Relaxed crystal structures

Mg2VO4 (I41/amd), relaxed in r2SCAN+U:
{"group": "I4_1/amd", "origin": 2, "cell": {"a": 5.84, "c": 8.467}, "sites": [["Mg", "8c", 0, 0, 0], ["V", "4b", 0, 0.25, 0.375], ["O", "16h", 0, 0.0018, 0.2454]]}

VO2 (P21/c), relaxed in r2SCAN+U:
{"group": "P2_1/n", "cell": {"a": 5.385, "b": 4.896, "c": 4.483, "beta": 91.45}, "sites": [["V", "4e", 0.1722, 0.2678, 0.9848], ["O", "4e", 0.1264, 0.5858, 0.2219], ["O", "4e", 0.127, 0.9126, 0.77]]}

MgVO3 (Cc), relaxed in r2SCAN+U:
{"group": "Cc", "cell": {"a": 8.656, "b": 5.066, "c": 5.331, "beta": 122.36}, "sites": [["Mg", "4a", 0, 0.243, 0], ["V", "4a", 0.2081, 0.246, 0.6344], ["O", "4a", 0.1319, 0.4367, 0.8251], ["O", "4a", 0.256, 0.0798, 0.3315], ["O", "4a", 0.454, 0.3752, 0.8313]]}
